Relaxed structures: C2/c Pd5B2(201) on Fm-3m Ag(111)

2 cells of Pd5B2(201) on 12 of Ag(111), with [010] along [1-21]; the film is strained by +0.8% and −3.0% in the plane and +1.7% along its normal. The learned potential PET-MAD placed the film on the substrate, for up to three pairs of terminations. DFT then relaxed up to 6 Å on each side of the interface, with the rest of the substrate held and the rest of the film rigid, and the same atoms of each slab alone.

The interface (60 Ag, 24 B and 60 Pd atoms), relaxed in r2SCAN+rVV10:
144
Lattice="0 5.0002 0 -17.3212 0 0 0 0 35.84" pbc="T T F"
Ag -14.433 1.666 6.883
Ag -11.546 1.666 6.883
Ag -8.659 1.666 6.883
Ag -5.772 1.666 6.883
Ag -2.886 1.666 6.883
Ag 0.001 1.666 6.883
Ag -15.877 4.166 6.883
Ag -12.99 4.166 6.883
Ag -10.103 4.166 6.883
Ag -7.216 4.166 6.883
Ag -4.329 4.166 6.883
Ag -1.442 4.166 6.883
Ag -15.877 2.496 9.242
Ag -12.99 2.496 9.242
Ag -10.103 2.496 9.242
Ag -7.216 2.496 9.242
Ag -4.329 2.496 9.242
Ag -1.442 2.496 9.242
Ag -14.433 4.996 9.242
Ag -11.546 4.996 9.242
Ag -8.659 4.996 9.242
Ag -5.773 4.996 9.242
Ag -2.886 4.996 9.242
Ag 0.001 4.996 9.242
Ag -15.878 0.833 11.591
Ag -12.991 0.833 11.591
Ag -10.104 0.833 11.591
Ag -7.217 0.833 11.591
Ag -4.33 0.833 11.591
Ag -1.443 0.833 11.591
Ag -14.434 3.334 11.591
Ag -11.547 3.334 11.591
Ag -8.661 3.334 11.591
Ag -5.774 3.334 11.591
Ag -2.887 3.334 11.591
Ag 0 3.334 11.591
Ag -8.633 1.649 13.935
Ag -5.747 1.728 13.933
Ag -0.019 1.705 13.875
Ag -10.16 4.079 13.903
Ag -15.865 4.182 13.946
Ag -7.185 4.171 13.902
Ag -1.462 4.218 13.921
Ag -14.399 1.582 13.959
Ag -11.568 1.563 13.983
Ag -2.908 1.716 13.969
Ag -4.307 4.198 13.973
Ag -13.037 4.069 14.051
Ag -15.842 2.439 16.127
Ag -8.722 4.806 16.121
Ag -17.316 0.121 16.177
Ag -5.749 0.173 16.208
Ag -1.431 2.635 16.241
Ag -2.874 0.154 16.337
Ag -10.092 2.262 16.268
Ag -7.159 2.581 16.329
Ag -11.573 4.69 16.377
Ag -12.99 2.22 16.456
Ag -4.336 2.656 16.471
Ag -14.469 4.75 16.765
Pd -8.342 1.173 18.334
Pd -17.06 3.548 18.312
Pd -1.251 1.063 18.538
Pd -14.884 1.888 18.628
Pd -2.643 3.507 18.633
Pd -9.853 3.755 18.571
Pd -6.295 4.263 18.628
B -13.215 0.632 18.665
Pd -11.209 1.232 18.663
Pd -4.083 0.975 18.812
B -4.685 2.925 18.834
Pd -12.678 3.667 18.931
B -16.655 0.478 18.989
B -8.004 3.028 19.097
Pd -15.071 4.545 20.014
Pd -6.359 2.004 20.066
B -2.566 0.117 20.163
B -11.244 2.697 20.317
Pd -13.014 1.386 20.646
Pd -16.766 1.905 20.6
Pd -8.099 4.503 20.65
Pd -9.313 2.025 20.717
Pd -4.338 3.875 20.679
Pd -0.681 4.417 20.681
B -6.136 0.123 20.932
B -14.837 2.651 20.903
Pd -2.244 2.009 21.085
Pd -10.887 4.609 21.117
Pd -4.655 1.193 22.1
Pd -13.325 3.712 22.054
B -9.42 0.605 22.41
B -0.781 3.073 22.401
Pd -14.88 1.266 22.574
Pd -7.421 1.272 22.644
Pd -11.184 1.98 22.61
Pd -16.1 3.751 22.61
Pd -6.222 3.772 22.591
Pd -2.506 4.447 22.619
B -12.912 0.633 22.845
B -4.251 3.133 22.858
Pd -0.345 1.147 23.154
Pd -9.006 3.662 23.171
Pd -2.791 2.079 24.024
Pd -11.451 4.579 24.024
B -16.216 0.107 24.374
B -7.555 2.607 24.374
Pd -9.309 1.278 24.552
Pd -12.98 1.962 24.589
Pd -5.556 1.956 24.602
Pd -0.648 3.778 24.552
Pd -14.217 4.456 24.602
Pd -4.32 4.462 24.589
B -2.333 0.162 24.804
B -10.993 2.662 24.804
Pd -15.725 2.028 25.091
Pd -7.065 4.528 25.091
Pd -0.864 1.245 26.029
Pd -9.525 3.745 26.029
B -5.599 0.627 26.314
B -14.259 3.127 26.314
Pd -11.109 1.353 26.536
Pd -7.467 1.81 26.485
Pd -2.449 3.853 26.536
Pd -16.128 4.31 26.485
Pd -3.659 1.35 26.578
Pd -12.319 3.85 26.578
B -9.313 0.554 27.157
Pd -14.092 1.252 27.235
B -0.652 3.054 27.157
Pd -5.431 3.752 27.235
B -12.472 0.255 28.201
B -3.812 2.755 28.201
B -15.803 0.237 28.315
Pd -16.43 2.176 28.291
B -7.143 2.737 28.315
Pd -7.77 4.676 28.291
Pd -5.551 1.401 28.508
Pd -14.211 3.901 28.508
Pd -1.915 2.108 28.646
Pd -9.147 2.166 28.559
Pd -10.575 4.608 28.646
Pd -0.486 4.666 28.559
Pd -12.049 2.107 28.946
Pd -3.388 4.607 28.946

The strained slab of C2/c Pd5B2(201) alone (24 B and 60 Pd atoms), relaxed in r2SCAN+rVV10:
84
Lattice="0 5.0002 0 -17.3212 0 0 0 0 24" pbc="T T F"
Pd -8.419 1.16 6.683
Pd -17.08 3.66 6.682
Pd -1.268 1.131 7.008
Pd -9.929 3.63 7.009
Pd -11.297 1.103 7.079
Pd -14.879 1.884 7.066
Pd -2.637 3.603 7.078
Pd -6.218 4.383 7.066
B -13.308 0.526 7.243
B -4.647 3.026 7.242
B -16.653 0.539 7.332
B -7.992 3.039 7.332
Pd -4.048 1.083 7.452
Pd -12.708 3.583 7.454
Pd -6.423 2.062 8.407
Pd -15.084 4.562 8.407
B -2.504 0.142 8.607
B -11.165 2.641 8.609
Pd -16.769 1.942 8.979
Pd -8.108 4.442 8.979
Pd -12.994 1.368 9.117
Pd -9.298 1.935 9.119
Pd -4.333 3.869 9.116
Pd -0.638 4.435 9.119
B -6.16 0.145 9.266
B -14.821 2.645 9.265
Pd -2.226 2.044 9.564
Pd -10.886 4.544 9.564
Pd -4.685 1.206 10.471
Pd -13.345 3.706 10.47
B -9.434 0.591 10.815
B -0.773 3.091 10.815
Pd -7.426 1.246 11.032
Pd -14.901 1.263 10.968
Pd -11.167 1.977 11.033
Pd -16.087 3.747 11.032
Pd -6.24 3.762 10.968
Pd -2.506 4.477 11.033
B -12.921 0.631 11.263
B -4.26 3.131 11.263
Pd -0.335 1.153 11.558
Pd -8.995 3.653 11.558
Pd -2.796 2.075 12.427
Pd -11.457 4.575 12.427
B -16.222 0.103 12.777
B -7.561 2.603 12.777
Pd -9.315 1.274 12.956
Pd -12.986 1.959 12.993
Pd -5.562 1.952 13.005
Pd -0.654 3.774 12.956
Pd -14.222 4.452 13.005
Pd -4.325 4.459 12.993
B -2.338 0.158 13.207
B -10.999 2.658 13.207
Pd -15.731 2.024 13.494
Pd -7.07 4.524 13.494
Pd -0.87 1.242 14.433
Pd -9.53 3.742 14.433
B -5.604 0.623 14.718
B -14.265 3.123 14.718
Pd -11.115 1.35 14.94
Pd -7.473 1.806 14.889
Pd -2.454 3.85 14.94
Pd -16.133 4.306 14.889
Pd -3.664 1.346 14.982
Pd -12.325 3.846 14.982
B -9.318 0.55 15.561
Pd -14.097 1.249 15.638
B -0.657 3.051 15.561
Pd -5.437 3.749 15.638
B -12.478 0.252 16.605
B -3.817 2.752 16.605
B -15.809 0.234 16.718
Pd -16.436 2.172 16.695
B -7.148 2.734 16.718
Pd -7.775 4.672 16.695
Pd -5.556 1.397 16.911
Pd -14.217 3.897 16.911
Pd -1.92 2.104 17.049
Pd -9.153 2.162 16.962
Pd -10.581 4.604 17.049
Pd -0.492 4.662 16.962
Pd -12.055 2.103 17.35
Pd -3.394 4.604 17.35

The interface (60 Ag, 24 B and 60 Pd atoms), relaxed in r2SCAN+rVV10:
144
Lattice="0 5.0002 0 -17.3212 0 0 0 0 35.84" pbc="T T F"
Ag -14.433 1.666 6.616
Ag -11.546 1.666 6.616
Ag -8.659 1.666 6.616
Ag -5.772 1.666 6.616
Ag -2.886 1.666 6.616
Ag 0.001 1.666 6.616
Ag -15.877 4.166 6.616
Ag -12.99 4.166 6.616
Ag -10.103 4.166 6.616
Ag -7.216 4.166 6.616
Ag -4.329 4.166 6.616
Ag -1.442 4.166 6.616
Ag -15.877 2.496 8.975
Ag -12.99 2.496 8.975
Ag -10.103 2.496 8.975
Ag -7.216 2.496 8.975
Ag -4.329 2.496 8.975
Ag -1.442 2.496 8.975
Ag -14.433 4.996 8.975
Ag -11.546 4.996 8.975
Ag -8.659 4.996 8.975
Ag -5.773 4.996 8.975
Ag -2.886 4.996 8.975
Ag 0.001 4.996 8.975
Ag -15.878 0.833 11.325
Ag -12.991 0.833 11.325
Ag -10.104 0.833 11.325
Ag -7.217 0.833 11.325
Ag -4.33 0.833 11.325
Ag -1.443 0.833 11.325
Ag -14.434 3.334 11.325
Ag -11.547 3.334 11.325
Ag -8.661 3.334 11.325
Ag -5.774 3.334 11.325
Ag -2.887 3.334 11.325
Ag 0 3.334 11.325
Ag -2.858 1.694 13.634
Ag -15.918 4.168 13.627
Ag -1.472 4.218 13.646
Ag -11.591 1.596 13.699
Ag -8.64 1.607 13.676
Ag -5.772 1.633 13.723
Ag -17.303 1.719 13.666
Ag -14.447 1.707 13.704
Ag -12.989 4.112 13.686
Ag -10.12 4.095 13.68
Ag -7.171 4.114 13.717
Ag -4.339 4.224 13.666
Ag -14.544 4.985 15.847
Ag -0.019 0.149 15.934
Ag -4.237 2.611 15.868
Ag -2.933 0.122 16.044
Ag -10.116 2.22 15.972
Ag -1.41 2.665 15.962
Ag -8.657 4.774 15.965
Ag -7.152 2.372 16.122
Ag -11.611 4.775 16.08
Ag -15.83 2.522 16.207
Ag -13.012 2.301 16.278
Ag -5.821 4.879 16.385
Pd -1.397 1.077 18.201
Pd -8.62 1.316 18.211
Pd -5.075 1.885 18.244
Pd -0.006 3.681 18.196
Pd -9.98 3.761 18.214
Pd -13.617 4.431 18.232
B -3.461 0.495 18.338
B -11.993 3.132 18.26
Pd -2.795 3.54 18.421
Pd -11.393 1.185 18.523
B -6.79 0.587 18.614
B -15.431 3.083 18.568
Pd -13.854 2.011 19.36
Pd -5.199 4.461 19.35
B -1.28 2.637 19.779
B -9.933 0.216 19.862
Pd -16.662 1.841 20.03
Pd -7.991 4.414 20.065
Pd -3.122 1.385 20.208
Pd -11.754 3.899 20.214
Pd -15.487 4.383 20.195
Pd -6.845 1.924 20.255
B -13.587 0.212 20.443
B -4.922 2.698 20.471
Pd -9.621 2.134 20.693
Pd -0.966 4.569 20.654
Pd -12.066 1.268 21.538
Pd -3.401 3.767 21.541
B -16.801 0.638 21.9
B -8.126 3.158 21.92
Pd -14.824 1.369 22.068
Pd -4.944 1.367 22.146
Pd -1.196 2.007 22.053
Pd -13.606 3.86 22.131
Pd -6.148 3.887 22.089
Pd -9.856 4.54 22.074
B -2.982 0.67 22.383
B -11.643 3.17 22.381
Pd -7.74 1.224 22.722
Pd -16.4 3.716 22.697
Pd -10.165 2.157 23.539
Pd -1.504 4.657 23.539
B -6.272 0.178 23.91
B -14.932 2.678 23.91
Pd -16.661 1.344 24.043
Pd -8 3.844 24.043
Pd -12.941 2.034 24.126
Pd -3.034 2.045 24.059
Pd -11.695 4.545 24.059
Pd -4.28 4.535 24.126
B -9.713 0.219 24.307
B -1.052 2.719 24.307
Pd -5.794 2.123 24.59
Pd -14.455 4.623 24.59
Pd -8.25 1.286 25.502
Pd -16.91 3.786 25.502
B -12.96 0.631 25.805
B -4.3 3.131 25.805
Pd -1.156 1.38 26.007
Pd -9.817 3.881 26.007
Pd -11.015 1.373 26.088
Pd -14.859 1.885 26.051
Pd -2.354 3.873 26.088
Pd -6.198 4.386 26.051
Pd -4.004 1.147 26.538
Pd -12.665 3.647 26.538
B -16.709 0.585 26.659
B -8.049 3.085 26.659
Pd -6.508 2.047 27.63
Pd -15.168 4.547 27.63
Pd -12.941 1.154 27.947
Pd -4.281 3.654 27.947
B -2.676 0.204 27.982
B -11.337 2.704 27.982
B -5.856 0.081 28.071
Pd -16.545 2.106 28.131
B -14.516 2.581 28.071
Pd -7.884 4.606 28.131
Pd -9.338 2.119 28.153
Pd -0.677 4.619 28.153
Pd -2.039 2.119 28.451
Pd -10.699 4.619 28.451
Pd -4.442 1.035 29.215
Pd -13.103 3.535 29.215

The strained slab of C2/c Pd5B2(201) alone (24 B and 60 Pd atoms), relaxed in r2SCAN+rVV10:
84
Lattice="0 5.0002 0 -17.3212 0 0 0 0 25.6" pbc="T T F"
Pd -1.487 1.165 7.277
Pd -10.147 3.666 7.277
Pd -8.669 1.259 7.359
Pd -5.016 1.911 7.389
Pd -0.009 3.759 7.36
Pd -13.677 4.41 7.389
B -3.473 0.55 7.497
B -12.133 3.051 7.497
Pd -11.448 1.129 7.713
Pd -2.788 3.629 7.716
B -6.799 0.586 7.759
B -15.459 3.086 7.758
Pd -13.877 2.018 8.543
Pd -5.217 4.518 8.544
B -9.892 0.172 8.842
B -1.231 2.671 8.842
Pd -16.681 1.801 9.109
Pd -8.021 4.304 9.111
Pd -3.095 1.388 9.374
Pd -6.85 1.868 9.372
Pd -11.756 3.889 9.373
Pd -15.511 4.365 9.373
B -13.593 0.188 9.573
B -4.931 2.688 9.571
Pd -9.643 2.069 9.841
Pd -0.982 4.568 9.841
Pd -12.093 1.25 10.708
Pd -3.432 3.749 10.708
B -16.813 0.64 11.031
B -8.152 3.141 11.031
Pd -14.847 1.376 11.2
Pd -1.179 2.02 11.202
Pd -6.186 3.876 11.201
Pd -9.84 4.521 11.203
Pd -4.951 1.35 11.275
Pd -13.611 3.85 11.275
B -2.974 0.665 11.503
B -11.633 3.166 11.502
Pd -7.741 1.224 11.861
Pd -16.401 3.724 11.861
Pd -10.17 2.148 12.68
Pd -1.51 4.649 12.68
B -6.277 0.17 13.051
B -14.938 2.67 13.051
Pd -16.667 1.336 13.183
Pd -3.04 2.037 13.2
Pd -8.006 3.836 13.183
Pd -11.701 4.537 13.2
Pd -12.947 2.026 13.267
Pd -4.286 4.526 13.267
B -9.719 0.21 13.447
B -1.058 2.711 13.447
Pd -5.8 2.114 13.73
Pd -14.46 4.614 13.73
Pd -8.256 1.278 14.642
Pd -16.916 3.778 14.642
B -12.966 0.623 14.945
B -4.306 3.123 14.945
Pd -1.162 1.372 15.148
Pd -9.822 3.872 15.148
Pd -11.021 1.364 15.229
Pd -14.865 1.877 15.192
Pd -2.36 3.864 15.229
Pd -6.204 4.377 15.192
Pd -4.01 1.139 15.679
Pd -12.671 3.639 15.679
B -16.715 0.577 15.799
B -8.054 3.077 15.799
Pd -6.513 2.038 16.771
Pd -15.174 4.538 16.771
B -2.682 0.196 17.122
Pd -12.947 1.146 17.088
B -11.342 2.696 17.122
Pd -4.287 3.646 17.088
B -5.862 0.072 17.212
B -14.522 2.572 17.212
Pd -16.551 2.098 17.271
Pd -9.343 2.11 17.294
Pd -7.89 4.598 17.271
Pd -0.683 4.61 17.294
Pd -2.045 2.111 17.591
Pd -10.705 4.611 17.591
Pd -4.448 1.026 18.355
Pd -13.109 3.526 18.355

The interface (60 Ag, 24 B and 60 Pd atoms), relaxed in r2SCAN+rVV10:
144
Lattice="0 5.0002 0 -17.3212 0 0 0 0 35.84" pbc="T T F"
Ag -14.433 1.666 6.851
Ag -11.546 1.666 6.851
Ag -8.659 1.666 6.851
Ag -5.772 1.666 6.851
Ag -2.886 1.666 6.851
Ag 0.001 1.666 6.851
Ag -15.877 4.166 6.851
Ag -12.99 4.166 6.851
Ag -10.103 4.166 6.851
Ag -7.216 4.166 6.851
Ag -4.329 4.166 6.851
Ag -1.442 4.166 6.851
Ag -15.877 2.496 9.21
Ag -12.99 2.496 9.21
Ag -10.103 2.496 9.21
Ag -7.216 2.496 9.21
Ag -4.329 2.496 9.21
Ag -1.442 2.496 9.21
Ag -14.433 4.996 9.21
Ag -11.546 4.996 9.21
Ag -8.659 4.996 9.21
Ag -5.773 4.996 9.21
Ag -2.886 4.996 9.21
Ag 0.001 4.996 9.21
Ag -15.878 0.833 11.56
Ag -12.991 0.833 11.56
Ag -10.104 0.833 11.56
Ag -7.217 0.833 11.56
Ag -4.33 0.833 11.56
Ag -1.443 0.833 11.56
Ag -14.434 3.334 11.56
Ag -11.547 3.334 11.56
Ag -8.661 3.334 11.56
Ag -5.774 3.334 11.56
Ag -2.887 3.334 11.56
Ag 0 3.334 11.56
Ag -5.923 1.556 13.784
Ag -9.967 4.04 13.784
Ag -14.446 1.749 13.929
Ag -2.814 1.714 13.918
Ag -11.588 1.763 13.939
Ag -13.056 4.222 13.877
Ag -4.289 4.242 13.909
Ag -17.29 1.726 13.963
Ag -7.19 4.053 14.021
Ag -15.909 4.24 13.952
Ag -1.423 4.237 13.987
Ag -8.744 1.537 14.082
Ag -11.278 4.86 15.849
Ag -4.616 2.366 15.871
Ag -14.433 0.207 16.25
Ag -1.267 2.662 16.336
Ag -2.846 0.112 16.419
Ag -7.329 2.378 16.396
Ag -15.828 2.712 16.359
Ag -12.976 2.657 16.398
Ag -5.739 4.838 16.398
Ag -17.27 0.217 16.459
Ag -8.611 4.855 16.536
Ag -10.197 2.377 16.712
Pd -3.299 2.558 18.01
Pd -12.35 0.376 18.071
Pd -5.726 1.581 18.552
Pd -14.449 3.73 18.578
Pd -15.771 1.307 18.785
Pd -7.056 4.107 18.836
Pd -8.516 1.647 18.855
Pd -17.191 3.874 18.888
B -10.598 1.173 18.987
B -1.867 3.494 19.071
Pd -9.84 4.235 19.11
Pd -11.999 2.732 19.188
Pd -3.529 4.968 19.159
Pd -1.201 1.442 19.326
B -5.148 3.443 19.299
B -13.956 0.614 19.458
B -8.429 3.146 20.386
B -17.1 0.453 20.525
Pd -3.752 2.506 20.623
Pd -12.331 0.043 20.685
Pd -14.023 2.247 20.93
Pd -10.144 1.826 20.988
Pd -6.626 2.343 21.027
Pd -1.54 4.208 21.021
Pd -15.245 4.738 21.043
Pd -5.421 4.839 21.021
B -3.442 0.526 21.308
B -12.09 3.047 21.333
Pd -16.775 2.351 21.46
Pd -8.19 4.926 21.468
Pd -1.908 1.52 22.447
Pd -10.565 4.011 22.512
B -6.721 0.948 22.761
B -15.407 3.405 22.841
Pd -12.079 1.621 22.964
Pd -4.736 1.595 23.046
Pd -8.386 2.327 23.036
Pd -13.401 4.042 23.049
Pd -3.448 4.132 22.966
Pd -17.066 4.805 23.004
B -10.107 0.994 23.15
B -1.49 3.472 23.215
Pd -14.873 1.472 23.519
Pd -6.227 4.009 23.546
Pd 0.001 2.417 24.342
Pd -8.66 4.918 24.342
B -13.446 0.469 24.741
B -4.786 2.969 24.741
Pd -2.789 2.269 24.921
Pd -11.449 4.769 24.921
Pd -6.586 1.645 25.013
Pd -10.172 2.247 25.035
Pd -15.247 4.145 25.013
Pd -1.512 4.747 25.035
B -16.892 0.533 25.233
B -8.231 3.033 25.233
Pd -12.935 2.377 25.499
Pd -4.275 4.878 25.499
Pd -15.394 1.622 26.391
Pd -6.734 4.122 26.391
B -2.792 0.985 26.647
B -11.453 3.486 26.647
Pd -0.875 1.815 26.823
Pd -4.643 2.208 26.842
Pd -9.535 4.315 26.823
Pd -13.304 4.708 26.842
Pd -8.365 1.886 27.171
Pd -17.026 4.387 27.171
B -6.528 0.966 27.498
B -15.188 3.466 27.498
Pd -11.219 1.681 27.705
Pd -2.558 4.181 27.705
B -9.624 0.601 28.431
B -0.964 3.101 28.431
Pd -4.963 0.051 28.611
Pd -13.624 2.551 28.611
B -12.926 0.626 28.684
B -4.266 3.126 28.684
Pd -2.697 1.771 28.823
Pd -11.357 4.271 28.823
Pd -16.432 2.399 28.909
Pd -7.771 4.899 28.909
Pd -14.892 0.016 28.971
Pd -6.232 2.516 28.971

The strained slab of C2/c Pd5B2(201) alone (24 B and 60 Pd atoms), relaxed in r2SCAN+rVV10:
84
Lattice="0 5.0002 0 -17.3212 0 0 0 0 25.6" pbc="T T F"
Pd -11.967 0.066 7.265
Pd -3.306 2.566 7.265
Pd -5.718 1.534 8.051
Pd -14.378 4.034 8.051
B -10.528 1.034 8.365
Pd -15.746 1.514 8.352
Pd -8.503 1.53 8.367
B -1.867 3.534 8.365
Pd -17.163 4.03 8.367
Pd -7.085 4.014 8.352
B -13.733 0.945 8.482
Pd -12.1 2.478 8.475
B -5.073 3.445 8.482
Pd -3.439 4.978 8.475
Pd -1.258 1.575 8.892
Pd -9.918 4.075 8.892
Pd -12.421 0.002 9.934
B -17.039 0.523 9.89
Pd -3.76 2.503 9.934
B -8.379 3.023 9.89
Pd -14.013 2.309 10.341
Pd -5.352 4.809 10.341
Pd -10.208 1.714 10.401
Pd -1.547 4.214 10.401
Pd -6.565 2.298 10.512
Pd -15.226 4.798 10.512
B -3.407 0.52 10.644
B -12.068 3.02 10.644
Pd -16.771 2.401 10.927
Pd -8.111 4.901 10.927
Pd -1.916 1.52 11.819
Pd -10.577 4.02 11.819
B -6.715 0.945 12.21
B -15.375 3.445 12.21
Pd -12.105 1.613 12.327
Pd -3.445 4.113 12.327
Pd -4.707 1.569 12.435
Pd -8.42 2.326 12.421
Pd -13.367 4.07 12.435
Pd -17.081 4.826 12.421
B -10.142 0.976 12.583
B -1.481 3.476 12.583
Pd -14.87 1.488 12.92
Pd -6.21 3.988 12.92
Pd -0.001 2.406 13.726
Pd -8.661 4.906 13.726
B -13.448 0.457 14.126
B -4.788 2.957 14.126
Pd -2.791 2.257 14.305
Pd -11.451 4.758 14.305
Pd -6.588 1.633 14.397
Pd -10.174 2.235 14.419
Pd -15.248 4.133 14.397
Pd -1.513 4.736 14.419
B -16.893 0.521 14.617
B -8.233 3.021 14.617
Pd -12.937 2.366 14.884
Pd -4.277 4.866 14.884
Pd -15.396 1.61 15.775
Pd -6.735 4.11 15.775
B -2.794 0.974 16.031
B -11.455 3.474 16.031
Pd -0.876 1.803 16.207
Pd -4.645 2.197 16.227
Pd -9.537 4.303 16.207
Pd -13.306 4.697 16.227
Pd -8.367 1.875 16.556
Pd -17.027 4.375 16.556
B -6.53 0.954 16.882
B -15.19 3.454 16.882
Pd -11.22 1.669 17.089
Pd -2.56 4.169 17.089
B -9.626 0.589 17.816
B -0.965 3.089 17.816
Pd -4.965 0.039 17.996
Pd -13.625 2.539 17.996
B -12.928 0.614 18.069
B -4.267 3.114 18.069
Pd -2.698 1.759 18.208
Pd -11.359 4.259 18.208
Pd -16.434 2.387 18.293
Pd -7.773 4.887 18.293
Pd -14.894 0.004 18.356
Pd -6.233 2.504 18.356
